Relaxed structures from a DFT study of Al at the Σ7 (321)[-111] symmetric tilt grain boundary in fcc Rh

They can include metastable forms and reference structures, such as a clean host or a free molecule. Learned potentials proposed many of the starting structures, and made any amorphous part.

A bicrystal and its third vector (AlRh143), relaxed in r2SCAN:
144
Lattice="8.7772 -4.1051 0.0037 2.1943 8.2103 0.0053 0.0161 0.0118 24.8611" pbc="T T T"
Rh 4.857 -0.432 0.52
Rh 2.663 3.673 0.523
Rh 9.248 3.674 0.526
Rh 2.852 1.184 0.841
Rh 9.437 1.187 0.849
Rh 7.239 5.289 0.85
Rh 9.315 -1.679 1.381
Rh 7.122 2.427 1.376
Rh 4.926 6.535 1.381
Rh 0.514 -0.153 1.903
Rh 7.096 -0.154 1.907
Rh 4.904 3.952 1.9
Rh 7.135 -2.774 2.422
Rh 4.941 1.332 2.422
Rh 2.749 5.435 2.43
Rh 4.926 -1.329 2.942
Rh 2.734 2.777 2.945
Rh 9.316 2.775 2.947
Rh 2.73 0.142 3.404
Rh 9.312 0.14 3.41
Rh 7.117 4.247 3.408
Rh 0.548 1.615 3.935
Rh 7.132 1.617 3.936
Rh 4.939 5.723 3.942
Rh 7.134 -1.025 4.443
Rh 4.937 3.08 4.441
Rh 2.745 7.181 4.449
Rh 4.938 0.436 4.962
Rh 2.745 4.537 4.968
Rh 9.327 4.54 4.968
Rh 4.939 -2.208 5.463
Rh 2.745 1.898 5.459
Rh 9.327 1.893 5.47
Rh 7.123 3.367 5.95
Rh 2.741 -0.729 5.957
Rh 9.321 -0.737 5.959
Rh 0.552 0.744 6.483
Rh 7.136 0.743 6.484
Rh 4.939 4.847 6.491
Rh 7.126 -1.896 6.96
Rh 4.929 2.216 6.97
Rh 2.74 6.319 6.959
Rh 4.941 -0.427 7.47
Rh 2.736 3.671 7.482
Rh 9.322 3.666 7.471
Rh 2.739 1.026 7.987
Rh 9.32 1.022 8.013
Rh 7.125 5.131 7.995
Rh 9.327 -1.604 8.51
Rh 7.129 2.493 8.501
Rh 4.935 6.597 8.51
Rh 0.559 -0.145 9.014
Rh 7.129 -0.141 9.02
Rh 4.934 3.969 9.036
Rh 7.141 -2.776 9.479
Rh 4.935 1.35 9.499
Rh 2.737 5.441 9.501
Rh 4.943 -1.314 10.003
Rh 2.732 2.788 10.045
Rh 9.33 2.77 10.012
Rh 2.77 0.146 10.526
Rh 7.162 4.254 10.528
Rh 9.354 0.14 10.573
Rh 0.543 1.655 11.036
Rh 7.151 1.676 11.06
Rh 4.969 5.77 11.055
Rh 7.031 -1.17 11.58
Rh 4.834 2.961 11.604
Rh 2.641 7.056 11.571
Rh 5.018 0.449 11.902
Rh 9.39 4.55 11.906
Al 2.901 4.604 11.925
Rh 1.757 0.455 12.942
Rh 8.313 0.46 12.972
Rh 6.17 4.566 12.96
Rh 1.569 2.978 13.164
Rh 3.75 -1.176 13.271
Rh 8.14 2.93 13.288
Rh 6.078 -2.398 13.81
Rh 3.872 1.677 13.817
Rh 1.688 5.796 13.778
Rh 6.095 0.178 14.327
Rh 3.916 4.269 14.309
Rh 10.489 4.279 14.314
Rh 3.855 6.901 14.841
Rh 8.262 -1.305 14.857
Rh 6.057 2.797 14.858
Rh 1.68 1.36 15.346
Rh 8.268 1.348 15.387
Rh 6.07 5.459 15.378
Rh 3.88 -0.116 15.831
Rh 1.7 3.986 15.808
Rh 8.27 3.986 15.833
Rh 6.067 -1.589 16.359
Rh 3.865 2.509 16.359
Rh 10.451 2.513 16.36
Rh 8.257 -3.056 16.855
Rh 6.061 1.05 16.867
Rh 3.866 5.153 16.861
Rh 1.671 -0.41 17.378
Rh 8.26 -0.413 17.395
Rh 6.059 3.693 17.395
Rh 1.67 2.234 17.886
Rh 8.255 2.232 17.894
Rh 6.063 6.34 17.89
Rh 3.875 0.763 18.37
Rh 1.684 4.864 18.365
Rh 8.266 4.867 18.375
Rh 6.061 -0.718 18.91
Rh 3.864 3.388 18.907
Rh 10.447 3.385 18.909
Rh 8.265 -2.192 19.397
Rh 6.07 1.916 19.399
Rh 3.875 6.024 19.39
Rh 1.68 0.455 19.886
Rh 8.264 0.453 19.898
Rh 6.069 4.561 19.895
Rh 3.874 -1.004 20.414
Rh 1.68 3.099 20.418
Rh 8.263 3.1 20.42
Rh 6.066 -2.471 20.923
Rh 3.871 1.635 20.92
Rh 1.679 5.739 20.921
Rh 6.054 0.161 21.452
Rh 3.859 4.266 21.455
Rh 10.442 4.263 21.453
Rh 8.25 -1.311 21.917
Rh 6.056 2.797 21.915
Rh 3.862 6.902 21.913
Rh 1.682 1.351 22.428
Rh 8.266 1.352 22.438
Rh 6.07 5.458 22.436
Rh 3.838 -0.133 22.953
Rh 1.641 3.971 22.955
Rh 8.225 3.971 22.958
Rh 6.056 -1.658 23.483
Rh 3.861 2.448 23.481
Rh 10.444 2.447 23.487
Rh 8.371 -2.895 24.019
Rh 6.177 1.209 24.016
Rh 3.983 5.315 24.016
Rh 1.598 -0.41 24.332
Rh 8.182 -0.41 24.34
Rh 5.987 3.695 24.337

A bicrystal and its third vector (Rh144), relaxed in r2SCAN:
144
Lattice="8.7772 -4.1051 0 2.1943 8.2103 0 0 0 24.8795" pbc="T T T"
Rh 4.859 -0.432 0.525
Rh 2.665 3.673 0.525
Rh 9.248 3.673 0.525
Rh 2.854 1.187 0.846
Rh 9.437 1.187 0.846
Rh 7.243 5.292 0.846
Rh 9.316 -1.679 1.376
Rh 7.121 2.426 1.376
Rh 4.927 6.531 1.376
Rh 0.515 -0.154 1.904
Rh 7.098 -0.154 1.904
Rh 4.903 3.951 1.904
Rh 7.136 -2.775 2.427
Rh 4.942 1.33 2.427
Rh 2.748 5.435 2.427
Rh 4.928 -1.331 2.947
Rh 2.734 2.774 2.947
Rh 9.317 2.774 2.947
Rh 2.731 0.139 3.406
Rh 9.314 0.139 3.406
Rh 7.119 4.244 3.406
Rh 0.55 1.613 3.937
Rh 7.133 1.613 3.937
Rh 4.939 5.718 3.937
Rh 7.134 -1.027 4.442
Rh 4.94 3.078 4.442
Rh 2.746 7.183 4.442
Rh 4.941 0.433 4.968
Rh 2.747 4.539 4.968
Rh 9.33 4.539 4.968
Rh 4.941 -2.211 5.467
Rh 2.747 1.894 5.467
Rh 9.33 1.894 5.467
Rh 2.737 -0.74 5.951
Rh 9.32 -0.74 5.951
Rh 7.125 3.365 5.951
Rh 0.555 0.74 6.489
Rh 7.138 0.74 6.489
Rh 4.943 4.845 6.489
Rh 7.127 -1.894 6.972
Rh 4.933 2.211 6.972
Rh 2.739 6.316 6.972
Rh 4.933 -0.433 7.472
Rh 2.739 3.672 7.472
Rh 9.322 3.672 7.472
Rh 2.74 1.027 7.997
Rh 9.323 1.027 7.997
Rh 7.128 5.132 7.997
Rh 9.324 -1.613 8.503
Rh 7.13 2.492 8.503
Rh 4.936 6.597 8.503
Rh 0.561 -0.139 9.034
Rh 7.143 -0.139 9.034
Rh 4.949 3.966 9.034
Rh 7.14 -2.774 9.493
Rh 4.946 1.331 9.493
Rh 2.752 5.436 9.493
Rh 4.932 -1.33 10.012
Rh 2.738 2.775 10.012
Rh 9.321 2.775 10.012
Rh 2.777 0.154 10.536
Rh 9.359 0.154 10.536
Rh 7.165 4.259 10.536
Rh 0.559 1.679 11.064
Rh 7.141 1.679 11.064
Rh 4.947 5.784 11.064
Rh 7.02 -1.187 11.594
Rh 4.826 2.919 11.594
Rh 2.631 7.024 11.594
Rh 5.015 0.432 11.915
Rh 2.821 4.537 11.915
Rh 9.404 4.537 11.915
Rh 1.724 0.432 12.965
Rh 8.307 0.432 12.965
Rh 6.112 4.537 12.965
Rh 3.728 -1.187 13.286
Rh 1.534 2.919 13.286
Rh 8.117 2.919 13.286
Rh 6.044 -2.426 13.815
Rh 3.85 1.679 13.815
Rh 1.656 5.784 13.815
Rh 6.068 0.154 14.344
Rh 3.874 4.259 14.344
Rh 10.457 4.259 14.344
Rh 8.224 -1.33 14.867
Rh 6.029 2.775 14.867
Rh 3.835 6.88 14.867
Rh 1.655 1.331 15.387
Rh 8.238 1.331 15.387
Rh 6.043 5.436 15.387
Rh 3.852 -0.139 15.846
Rh 1.658 3.966 15.846
Rh 8.241 3.966 15.846
Rh 6.033 -1.613 16.376
Rh 3.839 2.492 16.376
Rh 10.422 2.492 16.376
Rh 8.226 -3.078 16.882
Rh 6.031 1.027 16.882
Rh 3.837 5.132 16.882
Rh 1.642 -0.433 17.408
Rh 8.225 -0.433 17.408
Rh 6.03 3.672 17.408
Rh 1.641 2.211 17.907
Rh 8.224 2.211 17.907
Rh 6.03 6.316 17.907
Rh 3.846 0.74 18.391
Rh 1.652 4.845 18.391
Rh 8.235 4.845 18.391
Rh 6.028 -0.74 18.929
Rh 3.834 3.365 18.929
Rh 10.417 3.365 18.929
Rh 8.233 -2.211 19.412
Rh 6.039 1.894 19.412
Rh 3.844 5.999 19.412
Rh 1.65 0.433 19.911
Rh 8.233 0.433 19.911
Rh 6.038 4.539 19.911
Rh 3.843 -1.027 20.437
Rh 1.649 3.078 20.437
Rh 8.232 3.078 20.437
Rh 6.036 -2.492 20.943
Rh 3.841 1.613 20.943
Rh 1.647 5.718 20.943
Rh 6.022 0.139 21.473
Rh 3.828 4.244 21.473
Rh 10.411 4.244 21.473
Rh 8.22 -1.331 21.932
Rh 6.025 2.774 21.932
Rh 3.831 6.879 21.932
Rh 1.651 1.33 22.452
Rh 8.234 1.33 22.452
Rh 6.039 5.435 22.452
Rh 3.806 -0.154 22.976
Rh 1.612 3.951 22.976
Rh 8.195 3.951 22.976
Rh 6.024 -1.679 23.504
Rh 3.83 2.426 23.504
Rh 10.413 2.426 23.504
Rh 8.34 -2.919 24.033
Rh 6.146 1.187 24.033
Rh 3.952 5.292 24.033
Rh 1.568 -0.432 24.355
Rh 8.151 -0.432 24.355
Rh 5.956 3.673 24.355

A bicrystal and its third vector (Rh48), relaxed in r2SCAN:
{"group": "P2_1/c", "cell": {"a": 4.655, "b": 24.879, "c": 6.583, "beta": 118.13}, "sites": [["Rh", "4e", 0.0339, 0.6131, 0.6763], ["Rh", "4e", 0.0372, 0.1735, 0.1839], ["Rh", "4e", 0.1052, 0.2288, 0.5467], ["Rh", "4e", 0.1056, 0.5503, 0.0358], ["Rh", "4e", 0.1802, 0.0109, 0.8942], ["Rh", "4e", 0.2501, 0.0714, 0.2496], ["Rh", "4e", 0.289, 0.716, 0.7799], ["Rh", "4e", 0.3241, 0.1315, 0.6093], ["Rh", "4e", 0.3243, 0.6524, 0.1088], ["Rh", "4e", 0.3932, 0.5917, 0.4645], ["Rh", "4e", 0.4083, 0.1946, 0.9709], ["Rh", "4e", 0.4615, 0.5302, 0.8211]]}
